Relaxed surfaces of Sr3AlFO4 (I4/mcm)

Miller indices refer to the conventional cell with roughly a = 6.8 Å, c = 11.1 Å. A slab's termination, or an adsorbate's site, needn't be the most stable one. Unless it was free, the lattice is the bulk crystal's, which may come from another functional.

A (101) slab (8 Al, 8 F, 32 O and 24 Sr atoms), relaxed in r2SCAN+rVV10:
72
Lattice="7.3188 0 0 -1.1434 11.9437 0 0 0 26.909" pbc="T T F"
F 6.163 11.684 7.842
O 5.616 6.671 8.107
O 2.844 0.638 8.235
Sr 0.685 1.911 8.493
Sr 3.702 8.059 8.556
O 1.084 7.976 8.845
O 5.425 2.17 8.973
Al -0.671 7.669 9.119
Al 3.68 1.827 9.18
Sr 0.628 10.645 9.169
O 2.717 3.359 9.264
Sr 5.073 4.688 9.363
O 5.699 9.166 9.456
Sr 4.544 11.487 9.523
Sr 1.502 5.454 9.641
F 2.908 9.822 10.268
F -0.018 3.784 10.431
O 3.575 6.626 10.494
O 0.571 0.742 10.623
O -0.515 6.751 10.648
O 3.739 1.072 10.807
Sr 1.538 8.051 11.496
Sr 5.837 2.051 11.551
O 4.507 4.144 11.785
O 0.259 10.1 11.77
Sr 2.161 2.638 11.973
Al 3.621 5.661 12.005
Sr 5.281 8.656 11.982
Al -0.611 11.617 12.038
O 1.887 5.431 12.195
O 4.965 11.367 12.171
Sr -0.501 5.299 12.517
Sr 2.56 11.299 12.454
O 4.483 6.336 13.378
F -0.034 7.59 13.38
O 2.856 8.865 13.438
O 1.375 0.3 13.471
F 4.265 1.575 13.529
O -0.252 2.829 13.531
Sr 4.732 3.866 14.392
Sr 0.528 9.81 14.455
O 2.344 3.734 14.714
O 5.441 9.741 14.738
Sr 6.268 0.509 14.927
Al 0.61 3.504 14.904
Sr 2.071 6.527 14.936
Al 3.698 9.491 14.871
O -0.276 5.021 15.124
O 2.828 11.008 15.139
Sr 2.693 1.114 15.413
Sr 5.713 7.114 15.358
O 0.492 8.093 16.102
O 4.746 2.414 16.261
O 3.66 8.423 16.286
O 0.656 2.539 16.415
F 4.249 5.381 16.478
F 0.18 11.286 16.641
Sr 2.729 3.711 17.268
Sr 5.863 9.621 17.386
Sr 6.477 4.477 17.546
O 4.708 11.942 17.453
O 1.515 5.806 17.645
Al 0.551 7.338 17.729
Sr 2.46 10.463 17.74
Al 4.902 1.496 17.79
O 6.125 6.995 17.936
O 3.147 1.189 18.064
Sr 0.529 1.105 18.353
Sr 3.546 7.254 18.416
O 1.388 8.526 18.674
O 5.934 2.494 18.802
F 4.243 9.425 19.067

A (112) slab (6 Al, 6 F, 24 O and 18 Sr atoms), relaxed in r2SCAN+rVV10:
54
Lattice="7.3188 0 0 0 9.5076 0 0 0 26.2434" pbc="T T F"
Sr 3.173 5.635 7.82
O 5.047 7.143 7.919
Sr 5.702 9.466 8.128
Sr 1.66 2.277 8.931
O 3.699 3.759 8.937
O 3.774 1.026 8.987
O 6.431 2.183 9.08
F 1.089 4.814 9.109
F 0.764 9.342 9.121
Al 4.717 2.447 9.494
Al 4.794 7.075 9.661
O 3.042 6.887 9.842
Sr 0.647 7.066 10.082
O 5.508 8.521 10.378
O 5.63 5.817 10.516
Sr 6.925 3.986 11.183
Sr 6.904 0.785 11.312
O 1.74 2.291 11.345
O 4.846 2.486 11.262
Sr 3.27 9.487 11.269
Sr 3.329 4.763 11.406
O 0.902 5.772 12.346
O 0.919 8.475 12.262
Sr 5.899 7.127 12.592
O 3.484 7.142 12.866
F 5.374 0 13.122
Al 1.685 2.365 13.14
F 5.374 4.754 13.122
Al 1.745 7.143 13.104
O 7.265 2.365 13.377
Sr 4.85 2.38 13.651
O 2.529 3.735 13.898
O 2.511 1.032 13.982
Sr 0.101 4.745 14.838
O 1.69 7.216 14.899
Sr 3.845 8.723 14.931
Sr 0.16 0.02 14.975
O 5.903 7.021 14.981
Sr 3.824 5.521 15.06
O 5.119 3.691 15.728
O 5.241 0.987 15.866
Sr 2.783 2.441 16.162
O 0.388 2.621 16.401
Al 5.955 2.433 16.582
Al 6.032 7.06 16.75
F 2.666 0.165 17.123
F 2.341 4.694 17.134
O 4.318 7.325 17.163
O 7.05 5.749 17.307
Sr 1.77 7.231 17.313
O 6.975 8.482 17.256
Sr 5.046 0.042 18.116
O 5.702 2.364 18.324
Sr 0.257 3.873 18.423

A (100) slab (8 Al, 8 F, 32 O and 24 Sr atoms), relaxed in r2SCAN+rVV10:
72
Lattice="6.7229 0 0 0 11.1295 0 0 0 29.9558" pbc="T T F"
Sr 4.734 0 7.946
Sr 1.989 5.565 7.946
O 5.491 1.838 8.983
O 1.232 3.727 8.983
O 1.232 7.402 8.983
O 5.491 9.292 8.983
F 3.349 0 9.78
F 3.374 5.565 9.78
Al 0 2.782 9.886
Al 0 8.347 9.886
Sr 3.361 2.782 10.269
Sr 3.361 8.347 10.269
Sr 5.708 0 11.047
O 0.868 1.672 10.954
O 5.855 3.893 10.954
Sr 1.015 5.565 11.047
O 5.855 7.236 10.954
O 0.868 9.458 10.954
Sr 2.195 0 12.089
Sr 4.528 5.565 12.089
O 4.283 1.645 12.328
O 2.44 3.92 12.328
O 2.44 7.21 12.328
O 4.283 9.484 12.328
Sr 0 2.782 13.232
Sr 0 8.347 13.232
F 6.702 0 13.298
F 0.02 5.565 13.298
Al 3.361 2.782 13.352
Al 3.361 8.347 13.352
O 2.377 1.647 14.265
O 4.345 3.918 14.265
O 4.345 7.212 14.265
O 2.377 9.483 14.265
Sr 4.456 0 14.424
Sr 2.267 5.565 14.424
Sr 1.095 0 15.532
Sr 5.628 5.565 15.532
O 5.739 1.647 15.691
O 0.984 3.918 15.691
O 0.984 7.212 15.691
O 5.739 9.483 15.691
Al 0 2.782 16.604
Al 0 8.347 16.604
F 3.341 0 16.658
Sr 3.361 2.782 16.724
F 3.382 5.565 16.658
Sr 3.361 8.347 16.724
O 0.921 1.645 17.628
O 5.802 3.92 17.628
O 5.802 7.21 17.628
O 0.921 9.484 17.628
Sr 5.557 0 17.866
Sr 1.166 5.565 17.866
Sr 2.347 0 18.909
Sr 4.376 5.565 18.909
O 4.229 1.672 19.002
O 2.494 3.893 19.002
O 2.494 7.236 19.002
O 4.229 9.458 19.002
Sr 0 2.782 19.687
Sr 0 8.347 19.687
Al 3.361 2.782 20.07
Al 3.361 8.347 20.07
F 6.71 0 20.175
F 0.012 5.565 20.175
O 2.129 1.838 20.972
O 4.594 3.727 20.972
O 4.594 7.402 20.972
O 2.129 9.292 20.972
Sr 1.372 0 22.009
Sr 5.35 5.565 22.009

A (111) slab (10 Al, 10 F, 40 O and 30 Sr atoms), relaxed in r2SCAN+rVV10:
90
Lattice="9.5076 0 0 -4.7538 12.1023 0 0 0 26.3292" pbc="T T F"
O 7.447 1.009 8.249
Sr 0.032 2.233 8.187
Sr 2.381 5.258 8.152
Al -2.298 8.52 8.16
O -1.929 6.888 8.306
F 0.042 4.682 8.391
O 5.673 9.231 8.386
O -0.967 9.558 8.419
F 4.666 5.444 8.751
Sr 3.999 10.95 8.802
Sr 0.717 11.231 8.797
O 2.306 3.094 8.988
Sr 7.114 4.89 9.358
O 2.33 9.305 9.376
O 1.031 0.551 9.544
O 3.828 0.492 9.815
Al 2.471 1.563 9.912
Al 7.127 1.59 9.908
Sr 4.607 7.68 10.032
Sr 0.113 7.823 9.97
Sr -2.37 10.646 10.25
O -0.981 2.63 10.339
O 2.262 6.222 10.292
O 5.867 2.696 10.43
O 7.089 0.062 10.773
Sr 4.036 4.11 10.911
Sr 0.778 4.167 10.993
F 4.742 10.292 11.037
F 0 10.247 11.08
O -2.39 8.319 11.163
O -1.032 5.689 11.454
O 5.772 5.717 11.527
O 2.363 2.206 11.566
Sr 2.358 9.96 11.706
Al -2.359 6.745 11.971
Al 2.329 6.719 12.036
Sr 0.02 0.675 12.052
Sr 4.797 0.701 12.107
Sr 7.137 3.568 12.425
O 3.705 7.77 12.419
O 0.982 7.768 12.483
O -2.443 11.364 12.658
O 2.358 5.145 12.802
Sr 5.553 9.291 13.145
F 0 3.25 13.165
F 4.754 3.25 13.165
Sr -0.799 9.312 13.184
O 7.149 1.356 13.527
O -2.311 7.238 13.672
O 3.771 10.835 13.846
Sr 2.37 2.933 13.904
O 1.048 10.833 13.91
Sr 4.71 5.8 14.222
Sr -0.02 5.825 14.277
Al 2.425 11.883 14.293
Al -2.395 11.858 14.358
Sr 2.395 8.643 14.623
O 3.736 0.783 14.802
O 7.144 4.295 14.763
O 1.032 0.811 14.875
F 4.754 8.356 15.249
O -2.363 10.284 15.166
Sr -0.778 2.333 15.336
F 0.012 8.311 15.292
Sr 5.472 2.39 15.418
O 2.419 6.439 15.556
O 3.641 3.804 15.899
O 7.246 0.279 16.037
O 0.981 3.871 15.991
Sr -2.384 7.957 16.08
Sr 0.146 10.923 16.297
Al 2.381 4.91 16.422
Al 7.036 4.937 16.417
Sr 4.64 10.78 16.36
O 5.679 6.008 16.514
O -1.031 5.949 16.785
Sr 2.393 1.61 16.971
O 2.424 9.298 16.954
O 7.201 3.406 17.341
Sr 4.037 7.371 17.533
Sr 0.755 7.652 17.527
F 4.842 1.057 17.578
F -0.042 1.818 17.938
O 5.72 9.045 17.91
O -0.919 9.372 17.943
O -2.825 11.714 18.023
Sr -0.032 4.267 18.142
O 2.06 5.492 18.08
Sr 7.127 1.242 18.177
Al -2.456 10.082 18.17

A (112) slab (6 Al, 6 F, 24 O and 18 Sr atoms), relaxed in r2SCAN+rVV10 with the first 24 atoms held:
54
Lattice="7.3188 0 0 0 9.5076 0 0 0 26.3177" pbc="T T F"
O 3.636 2.377 11.314
Sr 2.116 0 11.352
Sr 5.775 0.785 11.352
O 0.595 2.377 11.389
Sr 5.775 3.969 11.352
Sr 2.116 4.754 11.352
O 7.03 5.769 12.424
O 7.03 8.492 12.424
Sr 4.741 7.131 12.562
O 2.316 7.131 12.859
F 4.231 0 13.159
Al 0.572 2.377 13.159
F 4.231 4.754 13.159
Al 0.572 7.131 13.159
O 6.146 2.377 13.459
Sr 3.721 2.377 13.756
O 1.432 1.016 13.894
O 1.432 3.738 13.894
O 0.548 7.131 14.929
Sr 6.347 0 14.966
Sr 6.347 4.754 14.966
Sr 2.687 5.539 14.966
O 4.827 7.131 15.003
Sr 2.687 8.723 14.966
Sr 2.058 5.608 7.83
O 3.912 7.13 7.939
Sr 4.547 9.46 8.168
O 2.61 1.009 9.005
Sr 0.501 2.278 8.976
O 2.564 3.74 8.972
O 5.279 2.156 9.139
F 7.294 4.796 9.203
F 6.953 9.335 9.225
Al 3.562 2.415 9.546
Al 3.649 7.059 9.681
O 1.893 6.863 9.843
Sr 6.816 7.042 10.113
O 4.366 8.503 10.406
O 4.487 5.788 10.524
O 3.975 3.719 15.794
O 4.096 1.004 15.911
Sr 1.646 2.465 16.205
O 6.569 2.644 16.475
Al 4.814 2.448 16.636
Al 4.9 7.093 16.772
F 1.509 0.173 17.093
F 1.168 4.711 17.115
O 3.183 7.352 17.178
O 5.898 5.768 17.345
Sr 0.642 7.229 17.342
O 5.852 8.499 17.313
Sr 3.915 0.047 18.15
O 4.55 2.378 18.379
Sr 6.405 3.9 18.488

A (111) slab (10 Al, 10 F, 40 O and 30 Sr atoms), relaxed in r2SCAN+rVV10 with the first 40 atoms held:
90
Lattice="9.5076 0 0 -4.7538 12.1023 0 0 0 27.944" pbc="T T F"
F 0 5.117 11.786
F 4.754 5.117 11.786
Sr 0.785 11.169 11.786
Sr 3.969 11.169 11.786
O 2.377 3.201 12.072
O 1.016 0.584 12.435
O 3.738 0.584 12.435
O 2.377 9.116 12.39
Sr 7.131 4.809 12.508
Al 2.377 1.625 12.879
Al 7.131 1.625 12.879
Sr 0 7.676 12.879
Sr 4.754 7.676 12.879
O -1.016 2.666 13.324
O 5.769 2.666 13.324
Sr -2.377 10.543 13.25
O 2.377 6.237 13.368
O 7.131 0.05 13.686
Sr 0.785 4.184 13.972
Sr 3.969 4.184 13.972
F 0 10.235 13.972
F 4.754 10.235 13.972
O -2.377 8.318 14.258
O 2.377 2.131 14.576
O -1.016 5.702 14.62
O 5.769 5.702 14.62
Sr 2.377 9.927 14.694
Sr 0 0.691 15.065
Sr 4.754 0.691 15.065
Al -2.377 6.743 15.065
Al 2.377 6.743 15.065
Sr 7.131 3.559 15.436
O 1.016 7.783 15.509
O 3.738 7.783 15.509
O -2.377 11.354 15.554
O 2.377 5.167 15.872
F 0 3.25 16.158
F 4.754 3.25 16.158
Sr -0.785 9.301 16.158
Sr 5.539 9.301 16.158
O 6.724 5.287 8.121
O 8.392 2.658 8.458
O 5.596 2.473 8.671
Al 6.923 3.623 8.681
Sr 5.366 7.05 8.704
Sr 7.117 0.612 8.772
O -2.17 8.36 9.05
Sr 0.04 9.385 8.981
F -0.248 11.773 9.376
Sr -1.066 6.037 9.639
F 0.05 0.211 9.688
O 2.2 10.118 9.825
O 0.981 7.519 10.297
Sr -2.487 11.736 10.331
O 7.211 3.975 10.431
O 3.754 7.463 10.428
Sr -0.304 2.51 10.737
Al 2.414 8.571 10.677
Al -2.372 8.648 10.786
Sr 4.961 2.629 10.904
Sr 2.42 5.539 11.105
O 7.084 1.084 11.192
O -1.002 9.682 11.224
O -3.682 9.694 11.286
O -2.299 7.068 11.509
O 7.053 1.299 16.435
O 1.002 10.788 16.72
O 3.682 10.776 16.658
Sr 2.334 2.829 16.839
O -2.33 7.284 16.752
Sr -0.207 5.739 17.04
Sr 5.058 5.858 17.207
Al 2.372 11.822 17.158
Al -2.414 11.899 17.267
O 1 0.905 17.516
O 7.05 4.393 17.513
O 3.772 0.849 17.647
Sr 2.487 8.734 17.613
O -2.2 10.352 18.119
Sr 5.82 2.33 18.305
F 4.703 8.157 18.256
F 0.248 8.697 18.568
O 6.923 0.008 18.894
Sr -0.04 11.085 18.963
Sr 8.895 1.317 19.24
Sr -2.363 7.756 19.172
Al 7.338 4.745 19.263
O -0.842 5.895 19.273
O 5.87 5.71 19.486
O 7.538 3.081 19.823

A (101) slab (12 Al, 12 F, 48 O and 36 Sr atoms), relaxed in r2SCAN+rVV10 with the first 46 atoms held:
108
Lattice="7.3188 0 0 -1.1434 11.9437 0 0 0 32.6635" pbc="T T F"
Sr 6.809 5.315 12.491
Sr 2.578 11.287 12.491
O 1.432 0.343 13.425
O 4.52 6.315 13.425
F 4.231 1.596 13.454
O 7.03 2.85 13.484
F 0 7.568 13.454
O 2.799 8.822 13.484
Sr 4.741 3.85 14.418
Sr 0.51 9.822 14.418
O 2.316 3.67 14.654
O 5.404 9.642 14.654
Sr 6.347 0.503 14.893
Al 0.572 3.489 14.893
Sr 2.116 6.475 14.893
Al 3.659 9.46 14.893
O -0.289 5.017 15.132
O 2.799 10.989 15.132
Sr 2.687 1.128 15.368
Sr 5.775 7.099 15.368
O 0.548 2.417 16.302
F 4.231 5.381 16.332
O 3.636 8.389 16.302
F 0 11.353 16.332
O 4.827 2.372 16.361
O 0.595 8.344 16.361
Sr 2.687 3.662 17.295
Sr 5.775 9.634 17.295
O 1.432 5.744 17.532
O 4.52 11.716 17.532
Al 4.803 1.301 17.77
Sr 6.347 4.287 17.77
Al 0.572 7.273 17.77
Sr 2.116 10.259 17.77
O 3.058 1.119 18.009
O 6.146 7.091 18.009
Sr 0.634 0.94 18.245
Sr 3.721 6.912 18.245
O 5.663 1.94 19.179
F 1.143 3.193 19.209
O 3.942 4.446 19.239
O 1.432 7.912 19.179
F 4.231 9.165 19.209
O -0.289 10.418 19.239
Sr 1.653 5.446 20.173
Sr 4.741 11.418 20.173
F 6.156 11.698 7.831
O 5.63 6.684 8.132
O 2.815 0.672 8.199
Sr 0.673 1.934 8.471
Sr 3.716 8.077 8.575
O 1.099 7.989 8.85
O 5.409 2.182 8.958
Al -0.658 7.696 9.132
Al 3.665 1.83 9.169
Sr 0.638 10.681 9.169
O 2.715 3.373 9.269
Sr 5.057 4.689 9.355
O 5.712 9.195 9.457
Sr 4.554 11.502 9.526
Sr 1.515 5.474 9.658
F 2.934 9.825 10.302
F -0.036 3.821 10.404
O 3.593 6.657 10.526
O 0.558 0.739 10.588
O -0.502 6.809 10.678
O 3.734 1.037 10.779
Sr 5.824 2.064 11.526
Sr 1.543 8.063 11.504
O 4.506 4.162 11.781
O 0.255 10.108 11.78
Sr 2.176 2.639 12.001
Al 3.639 5.681 12.029
Sr 5.285 8.679 12.003
Al -0.591 11.645 12.02
O 1.9 5.477 12.229
O 4.988 11.413 12.218
O 6.562 5.284 20.435
O 2.331 11.292 20.445
Al 4.824 5.081 20.634
Al 0.591 11.06 20.643
Sr 3.177 2.082 20.661
Sr 6.286 8.123 20.663
O 0.889 0.653 20.883
O 3.956 6.6 20.883
Sr 2.638 8.698 21.137
Sr 6.919 2.699 21.16
O 4.728 9.725 21.884
O 1.646 3.952 21.986
O 4.869 4.104 22.137
O 0.585 10.023 22.076
F 1.179 6.94 22.26
F 5.528 0.936 22.361
Sr -0.371 5.287 23.006
Sr 2.765 11.203 23.137
O 2.751 1.567 23.207
Sr 3.405 6.072 23.309
O 5.747 7.388 23.394
Sr 0.506 0.081 23.494
Al 1.802 3.066 23.532
Al 4.797 8.931 23.494
O 3.053 8.58 23.705
O 0.044 2.772 23.813
Sr 4.747 2.684 24.088
Sr 0.47 8.828 24.192
O 2.832 4.078 24.532
O 5.647 10.089 24.464
F 1.162 11.007 24.832
